Relaxed structures: Fm-3m Co2MnSn(110) on Fm-3m GdSb(100)

3 cells of Co2MnSn(110) on 4 of GdSb(100), with [001] along [001]; the film is strained by +4.9% and −1.1% in the plane and −2.1% along its normal. The learned potential PET-MAD placed the film on the substrate, for up to three pairs of terminations. DFT then relaxed up to 6 Å on each side of the interface, with the rest of the substrate held and the rest of the film rigid, and the same atoms of each slab alone.

The interface (36 Co, 16 Gd, 18 Mn, 16 Sb and 18 Sn atoms), relaxed in r2SCAN+rVV10:
104
Lattice="4.4039 4.4039 0 -8.8078 8.8078 0 0 0 35.84" pbc="T T F"
Sb -0.002 0.007 6.852
Sb -4.406 4.411 6.852
Sb -0.003 4.411 6.852
Sb -4.406 8.815 6.852
Gd -2.206 2.21 7.096
Gd 2.198 2.21 7.096
Gd -6.61 6.614 7.096
Gd -2.206 6.614 7.096
Gd 0.002 0.006 10.004
Gd -4.402 4.41 10.004
Gd 0.002 4.41 10.004
Gd -4.402 8.814 10.004
Sb -2.203 2.208 10.082
Sb 2.201 2.208 10.082
Sb -6.607 6.612 10.082
Sb -2.203 6.612 10.082
Sb 0.011 0.025 13.073
Sb -4.402 4.429 13.141
Sb 0.005 4.397 13.143
Sb -4.405 8.804 13.072
Gd -2.218 2.221 13.163
Gd 2.219 2.218 13.167
Gd -2.18 6.605 13.162
Gd -2.21 11.016 13.167
Gd 0.022 0.104 16.085
Gd -4.405 8.736 16.082
Sb 2.109 6.572 16.228
Sb -2.103 6.659 16.227
Gd 0.016 4.308 16.28
Gd -4.413 4.516 16.273
Sb -6.434 11.035 16.355
Sb -2.352 11.017 16.362
Co -1.835 1.835 18.729
Co -2.554 7.047 18.728
Co -5.456 9.959 18.734
Co -3.335 12.13 18.735
Sn -2.196 4.441 18.831
Mn 0.007 6.639 18.782
Sn 0.725 1.478 18.895
Mn 2.927 3.695 18.852
Co 0.34 4.053 18.948
Co -4.732 4.825 18.941
Sn -5.113 7.402 18.902
Mn -2.912 9.588 18.855
Co 1.843 2.621 20.886
Mn -0.758 2.946 20.907
Co -3.307 3.348 20.879
Co 4.019 4.774 20.907
Sn 1.489 5.206 20.903
Co -1.082 5.532 20.878
Mn -3.631 5.933 20.906
Co -6.232 6.259 20.889
Sn -1.473 8.078 20.901
Co -4.002 8.511 20.91
Mn -6.598 8.845 20.872
Sn -4.396 11.046 20.87
Co 0.368 4.069 22.94
Co -4.757 4.811 22.94
Co -7.702 7.747 22.942
Co -5.494 9.942 22.942
Sn 0.746 1.502 22.95
Co -1.825 1.868 22.964
Mn 2.938 3.695 22.96
Sn -2.194 4.441 22.951
Mn 0.007 6.642 22.957
Co -2.563 7.013 22.963
Sn -5.134 7.378 22.951
Mn -2.922 9.589 22.961
Co -0.359 0.403 25.01
Co 1.843 2.605 25.01
Mn -0.726 2.972 25.01
Co -3.295 3.339 25.01
Sn 1.476 5.174 25.01
Co -1.093 5.541 25.01
Mn -3.662 5.908 25.01
Co -6.231 6.275 25.01
Sn -1.46 8.11 25.01
Co -4.029 8.477 25.01
Mn -6.598 8.844 25.01
Sn -4.396 11.046 25.01
Sn 0.742 1.504 27.064
Co -1.827 1.871 27.064
Mn 2.944 3.706 27.064
Co 0.375 4.073 27.064
Sn -2.194 4.44 27.064
Co -4.763 4.807 27.064
Mn 0.008 6.642 27.064
Co -2.561 7.009 27.064
Sn -5.13 7.376 27.064
Co -7.699 7.743 27.064
Mn -2.928 9.578 27.064
Co -5.497 9.945 27.064
Co -0.359 0.403 29.118
Co 1.843 2.605 29.118
Mn -0.726 2.972 29.118
Co -3.295 3.339 29.118
Sn 1.476 5.174 29.118
Co -1.093 5.541 29.118
Mn -3.662 5.908 29.118
Co -6.231 6.275 29.118
Sn -1.46 8.11 29.118
Co -4.029 8.477 29.118
Mn -6.598 8.844 29.118
Sn -4.396 11.046 29.118

The strained slab of Fm-3m Co2MnSn(110) alone (36 Co, 18 Mn and 18 Sn atoms), relaxed in r2SCAN+rVV10:
72
Lattice="4.4039 4.4039 0 -8.8078 8.8078 0 0 0 24" pbc="T T F"
Sn 0.747 1.512 6.756
Co -1.833 1.868 6.839
Co 0.391 4.093 6.839
Sn -2.189 4.449 6.756
Co -4.769 4.804 6.839
Co -2.544 7.029 6.839
Sn -5.125 7.384 6.756
Co -7.705 7.74 6.839
Co -5.481 9.964 6.839
Mn 2.949 3.714 6.932
Mn 0.013 6.65 6.933
Mn -2.923 9.586 6.933
Co -0.336 0.429 8.887
Co 1.831 2.596 8.887
Mn -0.721 2.981 8.895
Co -3.272 3.365 8.887
Sn 1.481 5.182 8.93
Co -1.105 5.532 8.887
Mn -3.657 5.917 8.895
Co -6.208 6.301 8.887
Sn -1.455 8.118 8.93
Co -4.041 8.468 8.887
Mn -6.593 8.852 8.895
Sn -4.391 11.054 8.93
Sn 0.747 1.512 10.966
Co -1.816 1.885 10.973
Mn 2.949 3.715 10.967
Co 0.375 4.076 10.973
Sn -2.189 4.449 10.966
Co -4.752 4.821 10.973
Mn 0.013 6.65 10.967
Co -2.561 7.012 10.973
Sn -5.125 7.384 10.966
Co -7.688 7.757 10.973
Mn -2.923 9.586 10.967
Co -5.497 9.948 10.973
Co -0.354 0.412 13.027
Co 1.848 2.614 13.027
Mn -0.721 2.981 13.027
Co -3.29 3.348 13.027
Sn 1.481 5.182 13.027
Co -1.088 5.549 13.027
Mn -3.657 5.916 13.027
Co -6.226 6.283 13.027
Sn -1.455 8.118 13.027
Co -4.024 8.485 13.027
Mn -6.593 8.852 13.027
Sn -4.391 11.054 13.027
Sn 0.747 1.512 15.081
Co -1.822 1.879 15.081
Mn 2.949 3.715 15.081
Co 0.38 4.082 15.081
Sn -2.189 4.449 15.081
Co -4.758 4.816 15.081
Mn 0.013 6.65 15.081
Co -2.556 7.017 15.081
Sn -5.125 7.384 15.081
Co -7.694 7.751 15.081
Mn -2.923 9.586 15.081
Co -5.492 9.953 15.081
Co -0.354 0.412 17.135
Co 1.848 2.614 17.135
Mn -0.721 2.981 17.135
Co -3.29 3.348 17.135
Sn 1.481 5.182 17.135
Co -1.088 5.549 17.135
Mn -3.657 5.916 17.135
Co -6.226 6.283 17.135
Sn -1.455 8.118 17.135
Co -4.024 8.485 17.135
Mn -6.593 8.852 17.135
Sn -4.391 11.054 17.135
